Relaxed structures: Fm-3m NdS(100) on P41212 Ti5Si4(001)

5 cells of NdS(100) on 2 of Ti5Si4(001), with [031] along [110]; the film is strained by +4.2% and +4.2% in the plane and −1.1% along its normal. The learned potential PET-MAD placed the film on the substrate, for up to three pairs of terminations. DFT then relaxed up to 6 Å on each side of the interface, with the rest of the substrate held and the rest of the film rigid, and the same atoms of each slab alone.

The interface (25 Nd, 25 S, 32 Si and 40 Ti atoms), relaxed in r2SCAN+rVV10:
122
Lattice="6.6787 6.6787 0 -6.6787 6.6787 0 0 0 40.32" pbc="T T F"
Si -1.523 2.876 7.454
Ti -3.345 7.693 7.542
Ti 3.333 7.693 7.542
Si -1.523 9.555 7.454
Si -5.164 5.889 7.834
Si 1.514 5.889 7.834
Ti -0.052 1.047 8.297
Ti -0.052 7.725 8.297
Ti -3.32 4.354 8.361
Ti 3.359 4.354 8.361
Si 1.943 2.44 9.011
Si 1.943 9.119 9.011
Si -1.94 6.331 9.08
Si 4.739 6.331 9.08
Ti -0.025 4.37 9.353
Ti -0.026 11.049 9.353
Ti -2.202 8.864 9.87
Ti 4.477 8.864 9.87
Ti -4.337 6.73 10.31
Ti 2.342 6.73 10.31
Si 0.281 2.024 10.634
Si 0.281 8.703 10.634
Si -2.374 4.701 10.771
Si 4.305 4.701 10.771
Ti 2.358 3.323 11.368
Ti -0.988 6.707 11.419
Ti 5.69 6.707 11.419
Ti 2.358 10.002 11.368
Si 0.943 5.302 11.945
Si 0.943 11.981 11.945
Si -3.032 8.018 12.138
Si 3.647 8.018 12.138
Ti -1.033 3.322 12.503
Ti -1.033 10.001 12.503
Ti 1.143 1.143 12.892
Ti 1.143 7.822 12.892
Ti -3.357 5.646 13.282
Ti 3.322 5.646 13.282
Si 1.36 3.67 13.673
Si 1.318 10.318 13.653
Si 5.304 7.627 13.839
Si -1.389 7.62 13.851
Ti 0.035 5.701 14.367
Ti 0.039 12.365 14.371
Ti -3.355 9.036 14.462
Ti 3.3 9.01 14.464
Si -1.941 4.282 14.882
Si -1.963 11.001 15.022
Si -4.667 6.989 15.183
Si 2.008 6.97 15.196
Ti 0.087 2.308 15.483
Ti 0.001 8.996 15.534
Ti 2.184 11.139 15.884
Ti 2.227 4.513 15.978
Ti -2.34 6.552 16.359
Ti 4.481 6.749 16.36
Si -0.331 4.66 16.646
Si -0.291 11.421 16.703
Si -4.287 8.68 16.841
Si 2.281 8.649 16.877
Ti -2.261 3.158 17.108
Ti -2.266 10.02 17.448
Ti 0.953 6.552 17.529
Ti -5.498 6.576 17.604
Si -0.645 1.603 18.184
Si -1.082 7.875 18.189
Si -3.769 4.84 18.277
Si 3.211 5.463 18.313
Ti 1.247 3.737 18.471
Ti 0.614 9.864 18.493
Ti 5.673 5.779 18.939
Ti -1.377 4.686 18.993
Nd 3.371 8.18 19.733
Nd -2.182 10.15 20.877
Nd 0.457 1.945 21.049
S 1.739 4.498 21.048
S 0.77 9.166 20.963
Nd -4.695 5.065 21.078
Nd -0.417 6.567 21.093
S -3.372 7.577 21.123
S -1.918 3.793 21.188
S 5.785 6.097 21.247
Nd 1.938 4.849 23.813
Nd 0.646 8.92 23.823
S 0.614 2.213 23.944
Nd -2.061 3.587 23.93
S -4.707 4.905 23.948
S -0.687 6.247 23.941
Nd 5.99 6.221 23.946
Nd -3.367 7.572 23.908
S 3.29 7.565 23.904
S -2.05 10.232 23.865
Nd 0.625 2.22 26.77
S -2.047 3.556 26.77
Nd -4.718 4.892 26.77
S 1.96 4.892 26.77
Nd -0.711 6.228 26.77
S 5.968 6.228 26.77
S -3.383 7.564 26.77
Nd 3.296 7.563 26.77
S 0.625 8.899 26.77
Nd -2.047 10.235 26.77
S 0.63 2.221 29.675
Nd -2.039 3.56 29.698
S -4.713 4.893 29.675
Nd 1.968 4.896 29.698
S -0.706 6.228 29.675
Nd 5.975 6.231 29.698
Nd -3.375 7.567 29.698
S 3.301 7.564 29.675
Nd 0.632 8.903 29.698
S -2.042 10.236 29.675
Nd 0.63 2.222 32.464
Nd -4.713 4.894 32.464
Nd -0.706 6.229 32.464
Nd 3.301 7.565 32.464
Nd -2.042 10.237 32.464
S -2.044 3.559 32.704
S 1.964 4.895 32.704
S 5.971 6.231 32.704
S -3.379 7.567 32.704
S 0.628 8.902 32.704

The strained slab of Fm-3m NdS(100) alone (25 Nd and 25 S atoms), relaxed in r2SCAN+rVV10:
50
Lattice="6.6787 6.6787 0 -6.6787 6.6787 0 0 0 25.6" pbc="T T F"
S -2.011 3.618 6.982
S 1.996 4.954 6.982
S 6.003 6.289 6.982
S -3.347 7.625 6.982
S 0.66 8.961 6.982
Nd 0.66 2.282 7.278
Nd -4.683 4.954 7.278
Nd -0.675 6.29 7.278
Nd 3.332 7.625 7.278
Nd -2.011 10.297 7.278
Nd -2.01 3.618 9.91
Nd 1.997 4.953 9.91
Nd 6.004 6.289 9.91
Nd -3.346 7.625 9.91
Nd 0.661 8.961 9.91
S 0.661 2.282 9.999
S -4.682 4.953 9.999
S -0.675 6.289 9.999
S 3.332 7.625 9.999
S -2.01 10.296 9.999
Nd 0.662 2.28 12.799
S -2.01 3.616 12.799
Nd -4.681 4.952 12.799
S 1.997 4.952 12.799
Nd -0.674 6.288 12.799
S 6.005 6.288 12.799
S -3.345 7.623 12.799
Nd 3.333 7.623 12.799
S 0.662 8.959 12.799
Nd -2.01 10.295 12.799
S 0.667 2.281 15.704
Nd -2.002 3.62 15.726
S -4.676 4.953 15.704
Nd 2.005 4.956 15.726
S -0.669 6.288 15.704
Nd 6.012 6.292 15.726
Nd -3.338 7.627 15.726
S 3.338 7.624 15.704
Nd 0.669 8.963 15.726
S -2.005 10.296 15.704
Nd 0.667 2.282 18.493
Nd -4.676 4.954 18.493
Nd -0.669 6.29 18.493
Nd 3.339 7.625 18.493
Nd -2.004 10.297 18.493
S -2.007 3.619 18.733
S 2.001 4.955 18.733
S 6.008 6.291 18.733
S -3.342 7.627 18.733
S 0.665 8.962 18.733

The interface (25 Nd, 25 S, 32 Si and 40 Ti atoms), relaxed in r2SCAN+rVV10:
122
Lattice="6.6787 6.6787 0 -6.6787 6.6787 0 0 0 40.32" pbc="T T F"
Ti 2.132 4.404 7.37
Ti 2.132 11.082 7.37
Si -0.348 4.856 7.828
Si -0.348 11.535 7.828
Ti -2.399 6.627 7.945
Ti 4.28 6.627 7.945
Si -4.144 8.606 8.146
Si 2.535 8.606 8.146
Ti -2.258 3.427 8.699
Ti -2.258 10.106 8.699
Ti -5.616 6.709 8.8
Ti 1.062 6.709 8.8
Si -0.939 1.372 9.417
Si -0.939 8.051 9.417
Si -3.679 5.273 9.552
Si 3 5.273 9.552
Ti 1.043 3.377 9.811
Ti 1.043 10.056 9.811
Ti -1.138 5.537 10.272
Ti -1.138 12.216 10.272
Ti -3.3 7.701 10.699
Ti 3.379 7.701 10.699
Si -1.327 3.057 11.049
Si -1.327 9.735 11.049
Si -5.309 5.729 11.226
Si 1.37 5.729 11.226
Ti -0.024 0.992 11.776
Ti -0.024 7.671 11.776
Ti -3.312 4.324 11.868
Ti 3.367 4.324 11.868
Si 1.964 2.391 12.372
Si 1.964 9.07 12.372
Si -2 6.374 12.549
Si 4.679 6.374 12.549
Ti -0.017 4.372 12.927
Ti -0.017 11.051 12.927
Ti -2.196 2.196 13.317
Ti -2.196 8.875 13.317
Ti -4.342 6.718 13.749
Ti 2.323 6.696 13.713
Si 0.328 2.012 14.074
Si 0.315 8.67 14.078
Si -2.389 4.725 14.27
Si 4.302 4.722 14.269
Ti 2.364 3.316 14.809
Ti 2.34 10.001 14.794
Ti -0.993 6.693 14.906
Ti 5.691 6.72 14.854
Si 1.004 5.313 15.43
Si 0.93 11.992 15.394
Si 3.634 8.006 15.546
Si -3.038 8.044 15.664
Ti -0.928 3.348 15.905
Ti -1.004 9.945 15.914
Ti 1.136 1.193 16.354
Ti 1.139 7.832 16.355
Ti 3.413 5.612 16.751
Ti -3.406 5.662 16.753
Si 1.334 10.408 17.117
Si 1.478 3.707 17.208
Si 5.294 7.661 17.228
Si -1.424 7.581 17.335
Ti 0.075 5.681 17.785
Ti 3.268 9.071 17.778
Ti -0.027 12.383 17.809
Ti -3.374 8.972 18.168
Si -1.939 4.294 18.299
Si -1.754 10.787 18.399
Si 2.137 7.001 18.611
Ti -0.143 2.56 18.747
Si -4.837 7.043 18.672
Ti 0.214 8.811 18.753
Nd -2.215 6.418 20.354
Nd 2.106 4.818 20.594
Nd 3.354 8.893 20.967
S -0.463 3.298 21.136
S 0.424 7.821 21.121
S -3.336 8.961 21.131
S 4.652 6.322 21.24
S -4.619 4.784 21.256
Nd -5.928 7.365 21.319
Nd -0.803 10.431 21.26
Nd -0.636 3.519 23.922
S 1.993 4.919 23.871
S -1.992 6.228 23.899
Nd 0.635 7.611 23.904
S 3.344 8.905 23.931
Nd -4.694 4.918 24.003
Nd 4.703 6.22 24.006
Nd -3.343 8.913 23.96
S 0.682 0.901 24.088
S -0.67 10.239 24.062
Nd 0.672 0.896 26.842
S -0.664 3.568 26.842
S -4.671 4.904 26.842
Nd 2.008 4.904 26.842
Nd -1.999 6.239 26.842
S 4.679 6.239 26.842
S 0.672 7.575 26.842
S -3.335 8.911 26.842
Nd 3.344 8.911 26.842
Nd -0.664 10.247 26.842
S 0.673 0.901 29.746
S 2.008 4.909 29.746
S -1.999 6.244 29.746
S 3.344 8.916 29.746
S -0.663 10.252 29.746
Nd -0.66 3.575 29.769
Nd -4.667 4.911 29.769
Nd 4.683 6.247 29.769
Nd 0.676 7.583 29.769
Nd -3.331 8.918 29.769
Nd 0.674 0.902 32.535
Nd 2.01 4.909 32.535
Nd -1.998 6.245 32.535
Nd 3.345 8.916 32.535
Nd -0.662 10.252 32.535
S -0.661 3.571 32.776
S -4.668 4.907 32.776
S 4.682 6.242 32.776
S 0.675 7.578 32.776
S -3.332 8.914 32.776

The interface (25 Nd, 25 S, 32 Si and 40 Ti atoms), relaxed in r2SCAN+rVV10:
122
Lattice="6.6787 6.6787 0 -6.6787 6.6787 0 0 0 38.4" pbc="T T F"
Si -5.188 5.889 6.604
Si 1.491 5.889 6.604
Ti -0.103 0.994 6.913
Ti -0.103 7.673 6.913
Ti -3.391 4.314 6.988
Ti 3.288 4.314 6.988
Si 1.992 2.284 7.497
Si 1.992 8.963 7.497
Si -2.076 6.37 7.584
Si 4.603 6.37 7.584
Ti -0.01 4.422 8.12
Ti -0.01 11.101 8.12
Ti -2.178 2.222 8.392
Ti -2.178 8.901 8.392
Ti -4.351 6.715 8.949
Ti 2.328 6.715 8.949
Si 0.287 2.022 9.184
Si 0.287 8.701 9.184
Si -2.38 4.702 9.328
Si 4.299 4.702 9.328
Ti 2.348 3.311 9.908
Ti 2.348 9.99 9.908
Ti -1.004 6.71 9.967
Ti 5.675 6.71 9.967
Si 0.927 5.298 10.543
Si 0.927 11.976 10.543
Si -3.023 8.033 10.702
Si 3.656 8.033 10.702
Ti -1.04 3.318 11.068
Ti -1.04 9.996 11.068
Ti 1.143 1.149 11.469
Ti 1.143 7.827 11.469
Ti -3.357 5.646 11.852
Ti 3.322 5.646 11.852
Si 1.33 3.642 12.229
Si 1.33 10.321 12.229
Si -1.374 7.63 12.4
Si 5.304 7.63 12.4
Ti 0.013 12.365 12.938
Ti 0.025 5.685 12.963
Ti -3.373 9.023 13.015
Ti 3.319 9.021 13.011
Si -1.961 4.299 13.547
Si -1.975 10.976 13.545
Si 2.025 6.947 13.738
Si -4.685 6.971 13.723
Ti 0.016 2.328 14.109
Ti 0.049 9.001 14.092
Ti 2.19 4.465 14.541
Ti 2.188 11.16 14.518
Ti -2.327 6.653 14.88
Ti 4.376 6.66 14.951
Si -0.357 11.424 15.248
Si -0.326 4.703 15.317
Si -4.283 8.616 15.416
Si 2.457 8.564 15.413
Ti -2.35 3.355 15.909
Ti -2.335 10.015 15.939
Ti -5.685 6.638 16.053
Ti 1.104 6.564 16.124
Si -0.831 8.031 16.413
Si -0.95 1.334 16.794
Ti 1.023 10.04 16.826
Si -3.695 5.369 16.87
Si 3.042 5.234 16.995
Ti 1 3.259 17.056
Ti -1.291 5.731 17.564
Ti -1.058 12.195 17.63
Ti -3.213 7.878 17.687
Ti 3.31 7.701 17.814
Si -1.189 9.601 18.079
Si -1.503 3.24 18.171
S 1.755 2.089 19.509
S -1.585 6.873 19.828
Nd 3.725 4.08 19.891
Nd -4.274 5.855 19.872
Nd 0.317 4.807 20.018
Nd 0.756 8.793 19.986
S -0.3 11.8 20.022
Nd -1.087 1.144 20.085
S 2.616 6.667 20.072
S 3.424 9.924 20.101
Nd 1.253 2.26 22.676
Nd -1.524 7.451 22.694
Nd -2.828 3.505 22.795
S -4.18 6.189 22.792
Nd 2.514 6.273 22.826
S -2.802 10.236 22.791
Nd -0.193 11.589 22.793
S -0.145 4.877 22.853
S 5.218 7.58 22.893
S 1.106 8.898 22.86
S 1.158 2.219 25.658
S -2.849 3.555 25.658
Nd -0.177 4.891 25.658
Nd -4.185 6.226 25.658
S 2.494 6.226 25.658
S -1.513 7.562 25.658
Nd 5.166 7.562 25.658
Nd 1.158 8.898 25.658
Nd -2.849 10.234 25.658
S -0.177 11.569 25.658
Nd 1.162 2.227 28.585
Nd -2.845 3.563 28.585
S -0.177 4.896 28.562
S -4.184 6.231 28.562
Nd 2.498 6.234 28.585
Nd -1.509 7.57 28.585
S 5.166 7.567 28.562
S 1.159 8.903 28.562
S -2.848 10.239 28.562
Nd -0.174 11.577 28.585
Nd -0.176 4.896 31.351
Nd -4.183 6.232 31.351
Nd 5.167 7.567 31.351
Nd 1.16 8.903 31.351
Nd -2.847 10.239 31.351
S 1.161 2.222 31.591
S -2.846 3.558 31.591
S 2.497 6.229 31.591
S -1.51 7.565 31.591
S -0.174 11.572 31.591
